Relaxed structures from a DFT study of these cases:
- an O vacancy with added S near the interface of amorphous Al2O3 on amorphous InGaZnO4
- an O vacancy near the interface of amorphous Al2O3 on amorphous InGaZnO4

They can include metastable forms and reference structures, such as a clean host or a free molecule. Learned potentials proposed many of the starting structures, and made any amorphous part.

A periodic cell (Al52Ga20In20O157SZn20, charge +1, net moment 1 μB), relaxed in r2SCAN:
270
Lattice="11 0 0 0 11 0 0 0 25.6374" pbc="T T T"
O 0.271 9.934 0.243
Ga 8.347 3.725 0.31
In 2.571 3.928 0.501
Zn 6.941 0.303 0.644
Zn 3.585 0.514 0.668
O 8.987 5.287 1.138
In 10.945 6.127 1.138
In 3.472 7.497 1.052
O 1.362 7.724 1.115
In 9.406 9.073 1.087
O 5.821 3.162 1.217
Ga 5.716 5.109 1.238
O 3.876 5.424 1.232
S 6.191 7.497 1.317
O 3.095 2.185 1.636
O 9.078 2.616 1.622
O 3.363 9.752 1.573
Zn 10.982 2.866 1.672
O 0.415 0.944 1.768
Zn 1.481 9.698 1.831
O 5.772 0.249 2.242
O 0.946 4.45 2.164
O 9.707 7.49 2.538
Ga 5.828 2.039 2.624
O 8.85 10.499 2.58
O 6.42 5.321 3.035
Zn 8.504 5.736 3.02
O 4.349 7.627 3.087
Ga 10.424 0.259 3.158
Ga 2.871 1.969 3.432
In 4.398 9.876 3.414
Zn 8.86 2.775 3.542
O 0.47 9.681 3.511
O 1.162 6.678 3.698
O 7.192 1.936 3.851
O 4.625 2.587 3.939
Ga 1.353 4.815 3.962
Ga 10.818 7.921 3.959
O 2.959 0.278 4.089
Zn 5.041 4.589 4.185
O 1.646 2.942 4.345
O 9.387 4.442 4.292
In 6.154 7.267 4.336
In 7.535 10.843 4.299
Zn 2.957 7.031 4.352
O 6.125 9.332 4.402
O 10.101 1.39 4.56
O 3.229 5.116 4.567
O 8.028 6.809 5.043
Zn 1.71 10.097 5.016
O 3.118 8.761 5.085
Ga 5.7 2.277 5.583
Zn 0.084 2.862 5.631
O 6.224 4.059 5.665
O 8.866 10.047 5.712
O 10.742 8.043 5.755
O 0.845 4.831 5.862
O 6.603 0.777 6.018
In 8.345 4.888 6.024
O 5.098 6.718 6.097
In 2.757 3.948 6.372
O 4.089 2.221 6.586
Zn 0.356 6.461 6.735
In 8.784 8.168 6.699
O 0.961 10.657 6.72
In 9.881 0.47 6.809
In 4 8.227 6.967
Zn 2.718 0.828 7.121
O 9.684 2.595 7.068
O 1.448 2.454 7.163
Zn 5.669 5.299 7.414
O 9.493 6.196 7.405
O 4.185 10.31 7.352
O 1.863 7.582 7.569
O 7.028 8.714 7.796
In 6.42 10.755 7.784
O 7.465 4.435 7.871
Ga 0.889 9.17 7.853
O 3.974 4.44 7.995
O 8.438 0.369 8.395
Ga 4.364 2.66 8.54
O 10.174 8.863 8.46
O 6.039 1.858 8.624
In 8.055 2.539 8.563
In 0.245 3.033 8.79
O 3.312 1.108 9.105
Zn 8.602 5.506 9.064
O 4.228 8.254 9.094
O 10.93 1.006 9.31
O 5.908 6.053 9.287
O 1.957 9.68 9.342
Ga 3.877 10.142 9.262
Zn 2.267 7.517 9.567
O 9.48 3.805 9.676
In 6.334 8.085 9.674
O 5.682 10.373 9.883
Zn 1.614 0.475 10.02
O 1.674 3.889 10.011
Ga 10.002 7.922 10.076
O 8.33 7.068 10.224
In 9.371 0.186 10.406
O 4.515 3.372 10.381
Ga 4.693 5.24 10.37
O 0.481 6.903 10.363
Zn 6.002 1.338 10.552
O 7.93 1.709 10.658
O 3.188 6.348 10.788
Ga 2.854 2.989 11.189
O 9.756 9.35 11.269
O 2.125 1.374 11.613
In 1.197 5.318 11.608
In 9.15 3.013 11.73
O 3.422 9.346 11.774
O 5.42 5.896 12.037
Zn 7.511 6.36 11.988
Ga 4.229 7.483 11.966
O 5.926 8.433 11.983
O 5.188 1.212 12.262
O 10.983 3.634 12.303
Zn 5.056 10.303 12.326
O 10.078 0.989 12.423
O 8.127 4.646 12.457
O 2.808 4.175 12.573
Ga 0.866 1.256 12.919
Ga 9.813 8.95 13.084
O 8.32 7.783 13.248
Ga 2.301 9.133 13.261
Zn 4.345 4.85 13.438
O 0.554 8.293 13.385
O 3.245 7.378 13.489
O 0.542 5.628 13.621
Ga 5.969 2.014 13.676
O 7.838 2.202 13.737
Ga 6.702 8.458 13.798
O 1.509 10.765 13.816
O 5.887 3.816 14.015
Al 0.045 4.006 14.098
Al 7.732 4.102 14.085
O 6.281 10.218 14.059
O 0.727 2.35 14.359
Al 0.645 7.008 14.62
O 9.524 10.008 14.56
In 9.347 1.121 14.785
O 9.403 3.84 14.874
O 7.444 5.623 15.054
O 3.105 9.274 15.067
O 5.724 7.641 15.233
O 4.12 5.72 15.318
Al 3.63 7.544 15.303
O 5.345 1.473 15.373
O 10.211 7.29 15.594
Al 1.921 10.482 15.556
O 1.969 6.798 15.719
Al 6.207 10.954 15.668
O 3.055 3.404 15.757
Al 5.808 5.749 15.841
O 0.68 4.273 15.975
Al 2.451 5.066 16.043
Al 8.654 6.534 16.027
Al 9.831 9.031 16.05
Al 1.378 2.526 16.062
O 7.85 0.354 16.217
O 2.228 1.013 16.278
O 8.179 8.29 16.329
O 0.477 9.715 16.335
Al 4.595 2.796 16.372
O 10.499 1.91 16.539
Al 9.77 3.607 16.69
O 5.723 4.151 16.774
O 5.539 9.786 16.793
Al 6.515 8.254 16.935
O 8.925 5.204 17.201
O 8.049 2.875 17.257
O 3.948 7.701 17.273
O 6.635 6.429 17.388
Al 7.253 4.398 17.636
O 2.742 10.215 17.718
Al 7.896 1.207 17.767
O 2.507 5.234 17.819
Al 4.188 9.346 17.834
O 4.281 1.986 17.897
O 1.539 2.622 18.028
Al 1.001 9.63 18.044
Al 2.633 1.09 18.116
Al 2.723 6.902 18.31
O 10.327 3.573 18.495
O 1.375 7.993 18.54
O 10.186 9.14 18.509
O 6.471 0.601 18.627
Al 10.877 1.832 18.612
Al 1.171 4.335 18.659
O 6.743 8.547 18.712
O 0.859 0.243 18.813
O 9.309 0.874 18.761
O 0.142 5.789 18.919
Al 9.465 5.102 19.212
Al 7.213 6.84 19.16
O 8.954 6.891 19.324
Al 10.705 7.492 19.261
Al 5.104 1.59 19.444
O 7.464 4.809 19.35
O 4.555 9.403 19.628
Al 9.495 10.348 19.62
Al 6.381 10.035 19.763
O 3.328 0.962 19.872
O 3.466 6.774 19.921
O 1.924 4.269 20.346
O 0.46 1.963 20.423
O 5.957 2.893 20.447
O 5.962 6.461 20.381
O 7.999 10.226 20.463
Al 0.983 0.242 20.694
Al 4.844 7.832 20.722
Al 6.163 4.705 20.821
O 5.574 0.43 20.861
O 9.757 4.76 20.943
O 2.091 9.796 20.856
Al 3.76 10.557 20.915
O 0.106 7.534 20.995
Al 2.959 5.532 21.067
O 10.453 10.409 21.058
Al 1.308 3.03 21.471
O 6.198 8.858 21.459
O 4.396 4.686 21.727
Al 6.614 1.743 21.769
Al 0.054 5.824 21.791
Al 1.665 8.208 21.768
O 3.631 8.204 22.026
O 1.81 6.317 22.147
Al 7.616 9.686 22.087
O 8.262 2.428 22.226
Al 8.874 4.262 22.409
O 7.167 4.923 22.369
O 1.006 0.514 22.512
O 2.696 2.496 22.511
O 0.436 4.001 22.627
O 3.862 10.98 22.724
Al 10.613 10.292 22.848
Al 4.145 3.402 22.926
O 9.067 9.118 22.945
O 7.057 0.198 22.965
O 5.594 2.385 23.111
O 9.796 5.975 23.082
Al 2.465 0.885 23.306
O 0.754 8.893 23.268
Al 9.328 7.517 23.725
Al 4.167 8.028 23.667
Al 5.376 10.992 23.658
Al 8.677 1.72 23.824
Al 6.595 5.802 23.818
O 5.097 6.613 23.963
O 10.01 0.572 24.155
O 9.326 3.569 24.207
O 7.632 7.223 24.183
O 5.391 9.278 24.187
Al 0.116 3.934 24.324
O 4.083 3.512 24.691
O 2.824 8.151 24.769
O 2.152 0.545 24.968
Al 5.717 2.671 25.03
Al 1.021 8.444 25.009
Al 6.696 8.467 25.013
O 5.196 0.865 25.2
O 7.505 1.999 25.16
O 6.703 4.608 25.171
O 1.018 5.153 25.203
O 10.268 7.684 25.223
O 0.589 2.586 25.365
Al 0.44 0.756 25.507
O 7.773 9.706 25.619

A periodic cell (Al52Ga20In20O157SZn20, charge +2), relaxed in r2SCAN:
270
Lattice="11 0 0 0 11 0 0 0 25.6374" pbc="T T T"
Ga 8.379 3.705 0.248
O 0.233 9.913 0.225
In 2.595 3.965 0.486
Zn 6.857 0.157 0.684
Zn 3.522 0.536 0.67
In 9.34 9.032 1.013
O 8.963 5.274 1.144
In 10.939 6.123 1.141
In 3.495 7.545 1.09
O 1.368 7.72 1.129
O 5.799 3.194 1.236
Ga 5.744 5.155 1.228
O 3.907 5.464 1.175
S 6.254 7.543 1.353
O 3.056 2.213 1.644
O 9.127 2.655 1.606
Zn 0.041 2.863 1.642
O 3.314 9.802 1.612
O 0.393 0.927 1.734
Zn 1.42 9.697 1.831
O 0.953 4.472 2.17
O 5.798 0.243 2.362
O 8.75 10.534 2.441
O 9.652 7.506 2.52
Ga 5.802 2.073 2.632
Zn 8.462 5.788 3.009
Ga 10.321 0.262 3.067
O 6.364 5.337 3.055
O 4.224 7.618 3.132
Ga 2.813 1.996 3.444
Zn 8.848 2.835 3.502
O 0.373 9.705 3.5
In 4.266 9.859 3.491
O 1.041 6.687 3.741
O 7.179 2.019 3.841
O 4.576 2.611 3.939
Ga 1.285 4.833 3.987
Ga 10.717 7.96 3.969
O 2.875 0.32 4.139
In 7.361 10.848 4.14
Zn 4.954 4.616 4.166
O 9.379 4.491 4.279
Zn 2.837 7.066 4.347
In 6.049 7.271 4.314
O 1.586 2.97 4.362
O 10.078 1.411 4.482
O 5.986 9.328 4.487
O 3.161 5.146 4.595
O 7.942 6.817 5.017
Zn 1.58 10.155 5.028
O 2.956 8.792 5.121
O 8.746 10.014 5.495
Ga 5.638 2.32 5.578
Zn 0.075 2.915 5.662
O 6.152 4.115 5.667
O 10.643 8.092 5.776
O 6.51 0.788 5.932
O 0.813 4.875 5.915
In 8.323 4.912 6.004
O 5.026 6.749 6.12
In 2.726 4.015 6.436
In 9.738 0.517 6.491
O 4.055 2.277 6.623
In 8.663 8.194 6.617
O 0.817 10.718 6.727
Zn 0.283 6.514 6.75
O 9.642 2.622 7.002
In 3.89 8.251 6.955
Zn 2.659 0.878 7.14
O 1.423 2.496 7.2
O 4.098 10.343 7.333
Zn 5.646 5.328 7.392
O 9.41 6.258 7.413
O 1.742 7.657 7.602
In 6.324 10.762 7.685
O 7.432 4.43 7.84
O 7 8.747 7.789
Ga 0.789 9.261 7.894
O 8.401 0.38 8.148
O 3.97 4.476 8.055
In 8.053 2.521 8.532
O 6.04 1.85 8.629
Ga 4.364 2.664 8.573
O 10.085 9.01 8.608
In 0.207 3.029 8.827
O 3.289 1.122 9.131
Zn 8.548 5.495 9.061
O 4.172 8.277 9.075
O 5.894 6.077 9.256
Ga 3.838 10.172 9.252
O 1.913 9.723 9.358
O 10.915 1.081 9.52
Zn 2.226 7.572 9.577
O 9.41 3.779 9.67
In 6.297 8.113 9.668
O 5.677 10.352 9.806
O 1.658 3.884 10.031
In 9.323 10.906 10.003
Zn 1.605 0.481 10.122
Ga 9.968 7.893 10.143
O 8.297 7.052 10.235
Ga 4.648 5.248 10.309
O 4.508 3.383 10.388
O 0.462 6.899 10.356
Zn 6.079 1.231 10.541
O 8.03 1.49 10.584
O 3.17 6.375 10.765
Ga 2.856 2.988 11.198
O 9.743 9.355 11.308
In 1.186 5.334 11.602
O 2.147 1.388 11.687
In 9.152 2.808 11.755
O 3.405 9.353 11.782
Ga 4.225 7.492 11.948
O 5.42 5.887 11.988
Zn 7.526 6.29 11.985
O 5.912 8.441 11.958
O 5.207 1.201 12.226
O 10.903 3.705 12.278
O 8.126 4.547 12.401
Zn 5.016 10.303 12.393
O 2.832 4.228 12.541
O 10.11 1.045 12.747
Ga 0.928 1.244 13.037
Ga 9.809 8.949 13.123
O 8.321 7.744 13.229
Ga 2.308 9.117 13.287
Zn 4.359 4.891 13.423
O 0.563 8.286 13.391
O 3.271 7.358 13.485
O 0.597 5.629 13.633
Ga 5.942 2.028 13.653
O 7.801 2.189 13.731
Ga 6.713 8.437 13.775
O 1.556 10.745 13.879
O 5.883 3.837 13.988
O 6.27 10.193 14.047
Al 0.065 4.02 14.085
Al 7.756 4.069 14.067
O 0.99 2.519 14.309
Al 0.671 7.008 14.637
O 9.51 9.933 14.629
In 9.318 1.06 14.781
O 9.433 3.821 14.848
O 7.474 5.593 15.038
O 3.17 9.257 15.066
O 5.753 7.622 15.226
O 5.331 1.463 15.345
O 4.147 5.713 15.319
Al 3.674 7.53 15.304
O 10.242 7.252 15.621
Al 1.992 10.453 15.61
Al 6.194 10.942 15.649
O 2.004 6.804 15.729
O 3.088 3.424 15.8
Al 5.839 5.722 15.832
O 0.682 4.286 16.042
Al 8.678 6.503 16.025
Al 1.429 2.539 16.056
Al 2.47 5.073 16.062
Al 9.867 8.984 16.12
O 7.828 0.343 16.208
O 2.269 1.014 16.28
O 0.533 9.668 16.337
Al 4.616 2.784 16.376
O 8.205 8.243 16.358
O 10.549 1.893 16.457
Al 9.824 3.591 16.665
O 5.763 4.12 16.754
O 5.564 9.772 16.795
Al 6.537 8.232 16.932
O 8.086 2.844 17.246
O 8.947 5.173 17.2
O 3.986 7.685 17.288
O 6.646 6.402 17.385
Al 7.286 4.362 17.624
O 2.774 10.192 17.691
Al 7.909 1.184 17.758
O 2.536 5.229 17.837
Al 4.225 9.329 17.844
O 4.314 1.965 17.896
O 1.563 2.596 18.036
Al 1.037 9.599 18.042
Al 2.663 1.077 18.109
Al 2.763 6.89 18.326
O 10.347 3.534 18.485
O 10.192 9.102 18.455
O 6.496 0.584 18.648
Al 10.908 1.803 18.611
Al 1.196 4.311 18.644
O 1.4 7.967 18.558
O 9.344 0.83 18.721
O 6.758 8.525 18.717
O 0.891 0.21 18.807
O 0.157 5.752 18.934
Al 7.23 6.814 19.148
Al 9.476 5.059 19.211
Al 10.72 7.457 19.243
O 7.475 4.778 19.343
O 8.973 6.857 19.322
Al 5.121 1.565 19.442
O 4.58 9.39 19.642
Al 9.509 10.307 19.592
Al 6.408 10.012 19.772
O 3.366 0.933 19.864
O 3.503 6.751 19.936
O 1.953 4.24 20.34
O 0.475 1.927 20.418
O 5.946 2.887 20.448
O 5.992 6.445 20.391
O 8.026 10.211 20.467
Al 0.996 0.205 20.685
Al 4.872 7.815 20.732
Al 6.19 4.694 20.813
O 5.613 0.411 20.889
O 9.758 4.713 20.941
O 2.118 9.771 20.858
Al 3.779 10.54 20.926
O 0.128 7.503 20.977
O 10.48 10.345 21.023
Al 2.986 5.501 21.07
Al 1.318 3.005 21.46
O 6.225 8.846 21.473
Al 6.63 1.745 21.727
O 4.422 4.675 21.778
Al 0.074 5.776 21.772
Al 1.683 8.18 21.764
O 3.651 8.173 22.035
O 1.825 6.297 22.128
Al 7.646 9.669 22.097
O 8.25 2.416 22.225
Al 8.886 4.228 22.428
O 7.164 4.892 22.372
O 0.993 0.476 22.502
O 2.696 2.459 22.501
O 0.463 3.987 22.614
O 3.858 10.971 22.726
Al 10.623 10.25 22.826
Al 4.154 3.335 22.917
O 9.1 9.094 22.928
O 7.163 0.218 23.003
O 5.556 2.225 23.111
O 9.84 5.963 23.05
Al 2.447 0.853 23.299
O 0.768 8.854 23.26
Al 5.393 0.126 23.651
Al 9.382 7.494 23.7
Al 4.17 8.163 23.681
Al 8.535 1.516 23.769
Al 6.635 5.797 23.814
O 9.978 0.519 24.127
O 5.28 6.869 24.1
O 9.325 3.623 24.196
O 7.715 7.172 24.155
O 5.393 9.397 24.161
Al 0.112 3.923 24.31
O 4.11 3.507 24.672
O 2.839 8.184 24.794
Al 6.576 8.313 24.895
O 2.123 0.517 24.957
Al 1.027 8.433 25.018
Al 5.728 2.678 25.087
O 7.499 1.992 25.162
O 6.682 4.595 25.152
O 1.021 5.135 25.205
O 10.294 7.648 25.216
O 5.19 0.879 25.275
O 0.574 2.562 25.332
Al 0.399 0.738 25.473
O 7.672 9.591 25.561

A periodic cell (Al52Ga20In20O157SZn20, charge +2), relaxed in r2SCAN:
270
Lattice="11 0 0 0 11 0 0 0 25.6374" pbc="T T T"
O 7.785 9.677 0.139
Ga 8.359 3.745 0.333
O 0.311 9.953 0.327
In 2.565 3.841 0.515
Zn 6.904 0.295 0.624
Zn 3.651 0.416 0.726
In 3.5 7.375 0.734
O 1.424 7.688 0.999
O 9.088 5.282 1.098
In 0.015 6.111 1.101
O 5.736 3.04 1.182
In 9.454 9.063 1.176
Ga 5.679 4.979 1.27
O 3.833 5.36 1.312
O 3.093 2.1 1.637
O 9.047 2.607 1.616
S 5.861 7.505 1.559
O 3.433 9.592 1.615
Zn 10.939 2.902 1.677
O 0.443 1.012 1.798
Zn 1.566 9.54 1.862
O 5.651 0.263 2.127
O 0.972 4.437 2.158
Ga 5.839 2.009 2.635
O 9.797 7.448 2.555
O 8.944 10.454 2.695
O 6.604 5.058 2.896
Zn 8.514 5.696 2.961
O 5.038 7.555 3.085
Ga 10.53 0.252 3.185
Ga 2.94 1.948 3.442
In 4.525 9.905 3.403
Zn 8.856 2.804 3.535
O 0.565 9.655 3.522
O 1.331 6.702 3.62
O 7.208 1.902 3.84
Ga 1.467 4.826 3.923
O 4.679 2.599 3.959
Ga 10.935 7.873 3.964
O 3.048 0.259 4.103
Zn 5.212 4.663 4.154
Zn 3.168 6.987 4.233
O 1.731 2.944 4.346
O 9.41 4.459 4.29
O 10.094 1.417 4.525
O 3.362 5.102 4.512
O 6.228 9.602 4.549
In 7.797 10.967 4.49
In 6.325 7.592 4.833
O 3.332 8.703 4.971
Zn 1.854 10.016 4.999
O 8.151 6.845 5.139
Ga 5.775 2.307 5.583
Zn 0.123 2.831 5.589
O 6.298 4.096 5.675
O 0.93 4.823 5.802
O 10.867 7.995 5.756
O 9.062 10.074 5.866
In 8.424 4.876 6.053
O 6.846 0.963 6.171
O 5.103 6.704 6.218
In 2.829 3.894 6.302
O 4.162 2.183 6.581
Zn 0.447 6.403 6.738
O 1.104 10.607 6.702
In 8.946 8.169 6.784
In 10.041 0.466 7.044
In 3.948 8.207 7.01
Zn 2.782 0.808 7.092
O 1.487 2.432 7.131
O 9.735 2.599 7.086
O 9.604 6.162 7.448
O 4.244 10.281 7.352
Zn 5.707 5.245 7.474
O 1.922 7.551 7.58
O 7.062 8.685 7.732
Ga 0.965 9.143 7.842
In 6.452 10.752 7.786
O 7.516 4.446 7.892
O 3.986 4.407 7.968
O 8.441 0.343 8.468
In 8.049 2.522 8.548
O 10.248 8.872 8.457
Ga 4.373 2.648 8.553
O 6.038 1.856 8.675
In 0.278 3.044 8.751
O 3.329 1.084 9.098
Zn 8.671 5.484 9.091
O 4.245 8.248 9.131
O 10.94 0.955 9.19
O 5.917 6.033 9.331
O 1.993 9.659 9.347
Ga 3.917 10.142 9.274
Zn 2.284 7.532 9.616
In 6.354 8.077 9.641
O 9.517 3.779 9.672
O 5.726 10.352 9.878
Zn 1.619 0.466 9.981
O 1.684 3.87 10.005
Ga 10.024 7.915 10.067
O 8.345 7.071 10.201
O 0.493 6.89 10.344
In 9.37 0.211 10.421
O 4.5 3.373 10.397
Ga 4.698 5.233 10.413
Zn 6.015 1.335 10.587
O 7.923 1.741 10.662
O 3.18 6.328 10.813
Ga 2.849 2.968 11.198
O 9.744 9.347 11.226
O 2.102 1.351 11.589
In 1.192 5.297 11.589
In 9.145 3.038 11.711
O 3.405 9.356 11.787
Zn 7.48 6.369 11.976
Ga 4.213 7.489 11.979
O 5.903 8.431 11.987
O 5.397 5.896 12.078
O 10.075 0.988 12.343
O 5.159 1.21 12.279
O 0.002 3.584 12.289
Zn 5.037 10.303 12.344
O 8.099 4.652 12.434
O 2.766 4.134 12.601
Ga 0.845 1.246 12.895
Ga 9.777 8.943 13.022
O 8.284 7.782 13.234
O 0.522 8.307 13.338
Ga 2.27 9.152 13.265
Zn 4.303 4.834 13.442
O 3.197 7.387 13.483
O 0.459 5.63 13.555
Ga 5.931 2.006 13.706
O 7.804 2.199 13.728
Ga 6.662 8.455 13.794
O 1.469 10.77 13.833
O 5.847 3.809 14.017
Al 0.008 3.997 14.068
Al 7.687 4.098 14.058
O 6.245 10.216 14.073
O 0.574 2.272 14.377
O 9.467 10.052 14.45
Al 0.593 7.006 14.552
In 9.36 1.171 14.751
O 9.359 3.859 14.834
O 7.373 5.609 15.037
O 3.018 9.259 15.1
O 5.657 7.628 15.218
O 4.042 5.698 15.32
Al 3.55 7.524 15.292
O 5.318 1.474 15.425
O 10.139 7.317 15.488
Al 1.83 10.467 15.594
O 1.886 6.777 15.68
Al 6.203 10.959 15.679
O 2.994 3.383 15.805
Al 5.733 5.72 15.821
O 0.628 4.265 15.884
Al 9.73 9.052 15.899
Al 2.361 5.049 16.038
Al 8.604 6.55 15.95
Al 1.305 2.516 16.078
O 7.871 0.358 16.181
O 2.164 1.008 16.297
O 8.108 8.305 16.265
O 0.329 9.725 16.342
Al 4.519 2.761 16.436
O 10.438 1.958 16.582
Al 9.749 3.682 16.649
O 5.648 4.13 16.805
O 5.475 9.793 16.776
Al 6.442 8.244 16.893
O 8.03 2.939 17.208
O 8.913 5.27 17.15
O 3.843 7.692 17.234
O 6.574 6.418 17.357
Al 7.221 4.457 17.588
Al 7.938 1.262 17.695
Al 4.067 9.355 17.74
O 2.586 10.179 17.709
O 2.303 5.257 17.812
O 4.193 1.933 18.002
O 1.483 2.64 18.026
Al 0.838 9.607 18.06
Al 2.499 1.073 18.16
Al 2.616 6.908 18.284
O 6.508 0.652 18.532
O 10.329 3.704 18.453
O 1.212 7.929 18.512
Al 10.807 1.906 18.598
O 6.694 8.541 18.658
O 10.132 9.191 18.698
O 0.704 0.258 18.758
O 9.247 0.996 18.813
Al 1.158 4.301 18.816
Al 7.181 6.846 19.116
O 7.424 4.848 19.308
Al 9.394 5.085 19.281
O 8.934 6.87 19.271
Al 5.293 1.694 19.367
Al 10.614 7.546 19.402
O 0.186 5.747 19.505
O 4.45 9.442 19.513
Al 6.308 10.052 19.651
Al 9.503 10.495 19.697
O 3.451 6.747 19.833
O 2.862 0.903 19.996
O 0.386 2.056 20.366
O 2.088 4.146 20.369
O 5.963 6.505 20.377
O 7.942 10.264 20.391
O 6.024 2.942 20.458
Al 1.089 0.347 20.58
Al 4.767 7.843 20.602
O 5.415 0.5 20.709
Al 6.161 4.771 20.858
O 1.983 9.726 20.863
Al 3.662 10.549 20.856
O 9.537 4.686 20.982
Al 2.951 5.545 21.04
O 10.875 7.667 21.152
O 10.419 10.606 21.165
O 6.061 8.948 21.289
Al 1.367 2.943 21.495
Al 10.962 5.785 21.598
O 4.422 4.772 21.737
Al 6.592 1.771 21.805
Al 1.53 8.221 21.786
Al 7.474 9.698 21.948
O 1.708 6.349 22.006
O 3.624 8.138 21.966
O 8.238 2.419 22.298
O 1.157 0.756 22.418
Al 8.799 4.251 22.487
O 7.105 4.957 22.458
O 2.787 2.579 22.578
O 0.435 3.969 22.561
O 3.848 10.928 22.682
O 6.928 0.18 22.835
Al 10.872 10.612 22.846
Al 4.188 3.519 22.966
O 5.603 2.463 23.116
O 9.797 5.874 23.079
O 8.427 8.851 23.152
Al 2.589 0.973 23.338
O 0.688 9.074 23.278
Al 4.206 8.002 23.584
Al 5.335 10.903 23.613
Al 9.259 7.328 23.798
Al 8.755 1.784 23.881
Al 6.509 5.754 23.954
O 4.979 6.528 24.063
O 5.532 9.181 24.075
O 10.084 0.603 24.154
O 9.353 3.553 24.25
Al 0.164 3.958 24.27
O 7.627 7.002 24.54
Al 7.162 8.695 24.512
O 2.801 8.248 24.607
O 4.113 3.544 24.729
O 2.199 0.524 24.967
Al 5.712 2.611 25.017
Al 0.995 8.521 24.971
O 5.162 0.801 25.115
O 7.508 1.927 25.148
O 6.695 4.526 25.24
O 1.085 5.15 25.166
O 10.28 7.722 25.185
O 0.634 2.607 25.358
Al 0.534 0.779 25.603
